Relaxed structures from a DFT study of C on Si's site next to Mg on Si's site in SiO2 (P3221)

They can include metastable forms, forms that only their symmetry keeps from distorting, and reference structures, such as a clean host or a free molecule. Many lattices were held, and may come from another functional. Learned potentials proposed many of the starting structures, and made any amorphous part.

A supercell with the defect (1 C, 1 Mg, 48 O and 22 Si atoms, charge -1, net moment 1 μB), relaxed in r2SCAN:
72
Lattice="0 -8.5203 -5.416 0 8.5203 -5.416 9.8384 0 -5.416" pbc="T T T"
O 8.127 0.673 -13.831
O 6.277 -1.083 -13.342
O 8.793 3.125 -13.235
Si 7.155 0.079 -12.682
Si 9.792 -4.274 -12.642
Si 9.71 4.27 -12.577
O 6.21 1.197 -12.021
O 8.8 5.456 -11.989
O 8.822 -3.189 -11.821
O 3.046 -0.694 -11.569
O 8.261 -0.407 -11.555
O 5.613 3.646 -11.329
Si 3.805 -1.986 -10.927
Si 6.203 2.259 -10.791
Si 8.716 6.57 -10.808
C 9.073 -2.656 -10.641
O 5.294 -1.703 -10.556
O 2.773 2.312 -10.22
O 7.687 2.469 -10.185
O 7.657 -5.888 -10.141
O 8.229 -2.568 -9.768
O 2.848 -2.446 -9.666
O 0.272 1.774 -9.697
O 5.261 1.68 -9.617
O 7.738 6.019 -9.631
Mg 6.33 -2.365 -9.123
Si 8.671 -6.456 -9.029
Si 1.393 -2.217 -9.039
Si 3.794 1.939 -9.019
Si 8.678 2.003 -8.991
Si 6.255 6.256 -9.028
O 5.726 -4.014 -8.444
O 0.853 -3.582 -8.35
O 3.3 0.599 -8.289
O 8.179 0.676 -8.27
O 5.735 4.906 -8.322
O 1.38 -1.095 -7.873
O 3.828 3.137 -7.945
O 8.773 3.213 -7.901
O 3.744 -5.541 -7.688
O 6.328 -1.155 -7.691
Si 4.793 -4.352 -7.242
Si 2.331 -0.01 -7.162
Si 4.716 4.281 -7.225
Si 7.208 -0.005 -7.134
O 1.261 -7.43 -6.659
O 3.669 5.361 -6.656
O 3.851 -3.147 -6.645
O 1.407 1.149 -6.517
O 6.332 1.209 -6.489
O 0.872 -4.931 -6.083
O 3.203 -0.679 -5.984
O 0.77 3.65 -5.975
O 5.601 3.662 -6.026
O 8.231 -0.528 -5.949
Si 1.312 -6.354 -5.454
Si 3.829 -2.072 -5.457
Si 1.321 2.269 -5.352
Si 6.189 2.325 -5.349
O 0.479 -2.251 -5.055
O 5.275 -1.812 -4.807
O 0.36 6.755 -4.776
O 2.772 2.55 -4.718
O 2.874 -2.602 -4.237
O 0.314 1.759 -4.198
O 5.211 1.762 -4.185
Si 1.397 -2.405 -3.657
Si 3.749 1.993 -3.545
O 3.174 0.567 -3.047
O 0.864 -3.718 -2.913
O 1.255 -1.128 -2.692
Si 2.197 -0.046 -1.919

A supercell with the defect (1 C, 1 Mg, 48 O and 22 Si atoms, charge -1, net moment 1 μB), relaxed in HSE06:
72
Lattice="0 -8.5203 -5.416 0 8.5203 -5.416 9.8384 0 -5.416" pbc="T T T"
O 8.135 0.689 -13.832
O 6.306 -1.085 -13.34
O 8.803 3.139 -13.255
Si 7.175 0.084 -12.691
Si 9.797 -4.272 -12.639
Si 9.718 4.27 -12.579
O 6.232 1.181 -12.008
O 8.81 5.447 -11.981
O 8.827 -3.199 -11.811
O 3.037 -0.713 -11.584
O 8.287 -0.411 -11.569
O 5.624 3.629 -11.338
Si 3.793 -1.996 -10.929
Si 6.203 2.247 -10.788
Si 8.71 6.561 -10.807
C 9.067 -2.661 -10.637
O 5.274 -1.706 -10.553
O 2.763 2.309 -10.214
O 7.676 2.464 -10.168
O 7.645 -5.882 -10.14
O 8.218 -2.565 -9.779
O 2.83 -2.448 -9.676
O 0.26 1.782 -9.716
O 5.248 1.672 -9.628
O 7.724 6.008 -9.643
Mg 6.315 -2.358 -9.125
Si 8.668 -6.445 -9.039
Si 1.386 -2.209 -9.038
Si 3.79 1.941 -9.022
Si 8.676 2.007 -8.984
Si 6.255 6.258 -9.024
O 5.73 -4.006 -8.437
O 0.851 -3.567 -8.338
O 3.301 0.611 -8.28
O 8.186 0.688 -8.251
O 5.733 4.917 -8.313
O 3.835 3.145 -7.959
O 1.387 -1.085 -7.88
O 8.783 3.221 -7.906
O 3.751 -5.534 -7.69
O 6.333 -1.142 -7.703
Si 4.803 -4.355 -7.239
Si 2.339 -0.011 -7.161
Si 4.717 4.279 -7.227
Si 7.211 -0.005 -7.131
O 1.269 -7.435 -6.657
O 3.87 -3.154 -6.63
O 3.669 5.346 -6.649
O 1.416 1.136 -6.502
O 6.336 1.199 -6.476
O 0.882 -4.936 -6.095
O 3.213 -0.689 -5.995
O 8.227 -0.544 -5.953
O 0.768 3.632 -5.985
O 5.602 3.651 -6.038
Si 1.311 -6.356 -5.46
Si 3.83 -2.074 -5.453
Si 1.315 2.26 -5.349
Si 6.184 2.322 -5.35
O 0.466 -2.258 -5.044
O 5.264 -1.804 -4.787
O 0.342 6.756 -4.762
O 2.756 2.551 -4.703
O 2.862 -2.598 -4.247
O 0.3 1.756 -4.204
O 5.199 1.771 -4.193
Si 1.393 -2.397 -3.658
Si 3.745 2.001 -3.543
O 3.182 0.576 -3.037
O 0.875 -3.701 -2.898
O 1.257 -1.111 -2.711
Si 2.199 -0.045 -1.924

A supercell with the defect (1 C, 1 Mg, 48 O and 22 Si atoms, charge -1, net moment 1 μB), relaxed in PBEsol:
72
Lattice="0 -8.5203 -5.416 0 8.5203 -5.416 9.8384 0 -5.416" pbc="T T T"
O 8.149 0.627 -13.845
O 6.293 -1.092 -13.304
O 8.773 3.112 -13.226
Si 9.772 -4.272 -12.635
Si 7.23 0.043 -12.615
Si 9.698 4.271 -12.588
O 6.238 1.22 -12.064
O 8.775 5.468 -12.017
O 8.803 -3.169 -11.828
O 3.046 -0.681 -11.557
O 8.245 -0.43 -11.454
O 5.593 3.651 -11.3
Si 3.776 -2.002 -10.931
Si 6.219 2.246 -10.806
Si 8.701 6.566 -10.811
C 9.073 -2.632 -10.647
O 5.289 -1.756 -10.567
O 7.682 -5.902 -10.16
O 2.805 2.333 -10.241
O 7.701 2.505 -10.189
O 8.259 -2.607 -9.732
O 2.836 -2.465 -9.657
O 0.302 1.771 -9.677
O 5.286 1.634 -9.622
O 7.744 5.994 -9.622
Mg 6.371 -2.378 -9.149
Si 8.679 -6.487 -9.021
Si 1.369 -2.22 -9.041
Si 3.811 1.917 -9.03
Si 8.681 1.997 -8.997
Si 6.261 6.27 -9.01
O 5.762 -4.012 -8.416
O 0.817 -3.603 -8.382
O 3.291 0.559 -8.33
O 8.172 0.649 -8.296
O 5.72 4.896 -8.341
O 1.354 -1.113 -7.854
O 3.84 3.096 -7.921
O 8.752 3.184 -7.865
O 3.728 -5.519 -7.699
O 6.283 -1.148 -7.713
Si 4.787 -4.346 -7.221
Si 2.318 -0.009 -7.172
Si 4.714 4.274 -7.226
Si 7.188 0.009 -7.148
O 1.252 -7.411 -6.667
O 3.848 -3.121 -6.652
O 3.637 5.346 -6.668
O 1.399 1.176 -6.551
O 6.301 1.233 -6.528
O 0.88 -4.9 -6.07
O 3.202 -0.646 -5.973
O 0.761 3.677 -5.963
O 5.616 3.699 -6.003
O 8.185 -0.529 -5.948
Si 1.323 -6.336 -5.451
Si 3.834 -2.046 -5.449
Si 1.32 2.28 -5.362
Si 6.198 2.334 -5.353
O 0.486 -2.225 -5.076
O 5.292 -1.777 -4.808
O 0.358 6.781 -4.799
O 2.787 2.566 -4.742
O 2.884 -2.592 -4.224
O 0.333 1.755 -4.185
O 5.225 1.762 -4.183
Si 1.388 -2.396 -3.663
Si 3.752 1.999 -3.555
O 3.179 0.564 -3.056
O 0.865 -3.729 -2.93
O 1.233 -1.121 -2.681
Si 2.191 -0.036 -1.92

A supercell with the defect (1 C, 1 Mg, 48 O and 22 Si atoms, charge -1, net moment 1 μB), relaxed in RPBE:
72
Lattice="0 -8.5203 -5.416 0 8.5203 -5.416 9.8384 0 -5.416" pbc="T T T"
O 8.141 0.61 -13.863
O 6.291 -1.113 -13.281
O 8.766 3.094 -13.209
Si 9.76 -4.28 -12.638
Si 7.215 0.053 -12.62
Si 9.694 4.267 -12.585
O 6.212 1.226 -12.069
O 8.756 5.471 -12.033
O 8.788 -3.154 -11.844
O 3.04 -0.659 -11.531
O 8.255 -0.371 -11.447
O 5.582 3.666 -11.284
Si 3.789 -1.985 -10.921
Si 6.216 2.256 -10.802
Si 8.707 6.572 -10.818
C 9.068 -2.633 -10.648
O 5.299 -1.712 -10.559
O 7.707 -5.895 -10.172
O 2.82 2.353 -10.245
O 7.712 2.519 -10.204
O 8.253 -2.612 -9.729
O 0.324 1.754 -9.659
O 2.855 -2.481 -9.642
O 5.299 1.632 -9.604
O 7.758 5.99 -9.618
Mg 6.356 -2.374 -9.132
Si 8.688 -6.496 -9.021
Si 1.373 -2.235 -9.044
Si 3.813 1.915 -9.022
Si 8.68 1.986 -9.004
Si 6.266 6.259 -9.009
O 5.771 -4.029 -8.413
O 0.814 -3.628 -8.397
O 5.729 4.87 -8.355
O 3.284 0.542 -8.347
O 8.165 0.617 -8.332
O 3.829 3.084 -7.893
O 8.733 3.164 -7.853
O 1.336 -1.128 -7.847
O 3.717 -5.523 -7.702
O 6.253 -1.149 -7.683
Si 4.781 -4.345 -7.224
Si 2.305 -0.012 -7.178
Si 7.181 0.008 -7.153
Si 4.717 4.275 -7.22
O 1.244 -7.4 -6.676
O 3.836 -3.107 -6.667
O 3.645 5.368 -6.674
O 1.375 1.182 -6.571
O 6.304 1.256 -6.551
O 0.871 -4.89 -6.057
O 3.197 -0.628 -5.964
O 5.626 3.723 -5.983
O 8.196 -0.512 -5.948
O 0.764 3.693 -5.949
Si 3.835 -2.038 -5.451
Si 1.33 -6.331 -5.447
Si 1.323 2.28 -5.366
Si 6.211 2.342 -5.355
O 0.485 -2.211 -5.081
O 5.297 -1.765 -4.807
O 2.804 2.555 -4.761
O 0.375 6.777 -4.818
O 2.889 -2.601 -4.221
O 0.343 1.744 -4.18
O 5.245 1.745 -4.182
Si 1.389 -2.401 -3.66
Si 3.763 1.987 -3.56
O 3.193 0.544 -3.058
O 0.867 -3.747 -2.937
O 1.223 -1.128 -2.669
Si 2.191 -0.035 -1.915
